Relaxed structures from a DFT study of the etch step (*Si)SiH2(OH) + H(g) → *Si• + SiH3(OH)(g) (H• breaking the last Si-Si back bond) on Si(111), with one H on each top Si atom

They can include metastable forms, forms that only their symmetry keeps from distorting, and reference structures, such as a clean host or a free molecule. Many lattices were held, and may come from another functional. Learned potentials proposed many of the starting structures, and made any amorphous part.

A slab (21 H, 1 O and 55 Si atoms, net moment 1 μB), relaxed in r2SCAN+rVV10 with the first 27 atoms held:
77
Lattice="11.531 0 0 -5.7655 9.9861 0 0 0 27.5" pbc="T T F"
H 1.922 1.11 6
H 5.765 1.11 6
H 9.609 1.11 6
H 0 4.438 6
H 3.844 4.438 6
H 7.687 4.438 6
H -1.922 7.767 6
H 1.922 7.767 6
H 5.766 7.767 6
Si 1.922 1.11 7.496
Si 5.765 1.11 7.496
Si 9.609 1.11 7.496
Si 0 4.438 7.496
Si 3.844 4.438 7.496
Si 7.687 4.438 7.496
Si -1.922 7.767 7.496
Si 1.922 7.767 7.496
Si 5.766 7.767 7.496
Si 0 0 8.28
Si 3.844 0 8.28
Si 7.687 0 8.28
Si -1.922 3.329 8.28
Si 1.922 3.329 8.28
Si 5.766 3.329 8.28
Si -3.844 6.657 8.28
Si 0 6.657 8.28
Si 3.844 6.657 8.28
Si 0.001 -0.001 10.627
Si 7.689 0.001 10.628
Si 1.924 3.327 10.632
Si 5.764 3.329 10.634
Si 9.609 3.327 10.629
Si -3.841 6.658 10.625
Si -0.003 6.658 10.62
Si 3.846 6.656 10.631
Si -1.922 9.983 10.625
Si 0.001 2.218 11.413
Si 3.845 2.212 11.419
Si 7.687 2.219 11.419
Si -1.92 5.547 11.405
Si 5.772 5.549 11.419
Si 1.917 5.55 11.403
Si -3.842 8.875 11.411
Si 0.001 8.875 11.404
Si 3.845 8.876 11.413
Si 0.003 2.218 13.764
Si 3.847 2.209 13.778
Si 7.689 2.218 13.773
Si -1.92 5.546 13.752
Si 5.776 5.549 13.778
Si 1.912 5.554 13.756
Si -3.84 8.874 13.761
Si 0.002 8.876 13.75
Si 3.846 8.874 13.764
Si 3.838 4.442 14.424
Si 1.921 1.104 14.53
Si 5.772 1.099 14.533
Si 9.613 1.107 14.524
Si -0.001 4.437 14.521
Si 7.699 4.438 14.532
Si -1.916 7.764 14.516
Si 1.922 7.769 14.521
Si 5.769 7.77 14.529
H 5.782 1.047 16.025
H 1.914 1.095 16.025
H 9.615 1.106 16.021
H -0.006 4.443 16.017
H 7.747 4.455 16.025
H -1.913 7.762 16.012
H 1.914 7.77 16.017
H 5.774 7.78 16.025
O 5.261 3.617 17.143
H 2.722 3.654 17.528
H 3.905 5.759 17.58
H 5.956 3.229 17.68
Si 3.986 4.32 17.926
H 4.176 4.177 19.393

A slab (21 H, 1 O and 55 Si atoms, net moment 1 μB), relaxed in r2SCAN+rVV10 with the first 27 atoms held:
77
Lattice="11.531 0 0 -5.7655 9.9861 0 0 0 27.5" pbc="T T F"
H 1.922 1.11 6
H 5.765 1.11 6
H 9.609 1.11 6
H 0 4.438 6
H 3.844 4.438 6
H 7.687 4.438 6
H -1.922 7.767 6
H 1.922 7.767 6
H 5.766 7.767 6
Si 1.922 1.11 7.496
Si 5.765 1.11 7.496
Si 9.609 1.11 7.496
Si 0 4.438 7.496
Si 3.844 4.438 7.496
Si 7.687 4.438 7.496
Si -1.922 7.767 7.496
Si 1.922 7.767 7.496
Si 5.766 7.767 7.496
Si 0 0 8.28
Si 3.844 0 8.28
Si 7.687 0 8.28
Si -1.922 3.329 8.28
Si 1.922 3.329 8.28
Si 5.766 3.329 8.28
Si -3.844 6.657 8.28
Si 0 6.657 8.28
Si 3.844 6.657 8.28
Si 0.001 0 10.627
Si 7.689 0.001 10.629
Si -1.922 3.327 10.628
Si 1.924 3.329 10.631
Si 5.765 3.33 10.633
Si -3.842 6.657 10.624
Si -0.002 6.659 10.621
Si 3.846 6.655 10.632
Si -1.922 9.984 10.625
Si 0.002 2.218 11.414
Si 3.845 2.213 11.415
Si 7.687 2.219 11.418
Si -1.92 5.547 11.406
Si 5.772 5.55 11.42
Si 1.917 5.551 11.408
Si -3.842 8.874 11.409
Si 0.001 8.876 11.406
Si 3.846 8.875 11.412
Si 0.003 2.218 13.764
Si 3.841 2.215 13.772
Si 7.694 2.224 13.771
Si -1.92 5.543 13.753
Si 5.776 5.548 13.778
Si 1.916 5.551 13.762
Si -3.842 8.872 13.758
Si 0.003 8.868 13.755
Si 3.848 8.875 13.762
Si 3.842 4.443 14.439
Si 1.921 1.102 14.527
Si 5.771 1.102 14.509
Si 9.614 1.106 14.525
Si 0 4.437 14.526
Si 7.698 4.44 14.54
Si -1.919 7.761 14.517
Si 1.926 7.768 14.525
Si 5.769 7.768 14.531
H 1.918 1.089 16.022
H 5.775 1.06 16.012
H 9.615 1.104 16.02
H -0.007 4.441 16.021
H 7.737 4.448 16.031
H -1.918 7.757 16.013
H 1.918 7.774 16.021
H 5.773 7.782 16.026
H 5.453 2.672 17.111
O 5.302 3.613 17.247
H 2.714 3.399 17.43
H 3.799 5.544 17.759
Si 3.907 4.087 17.988
H 3.963 3.813 19.445
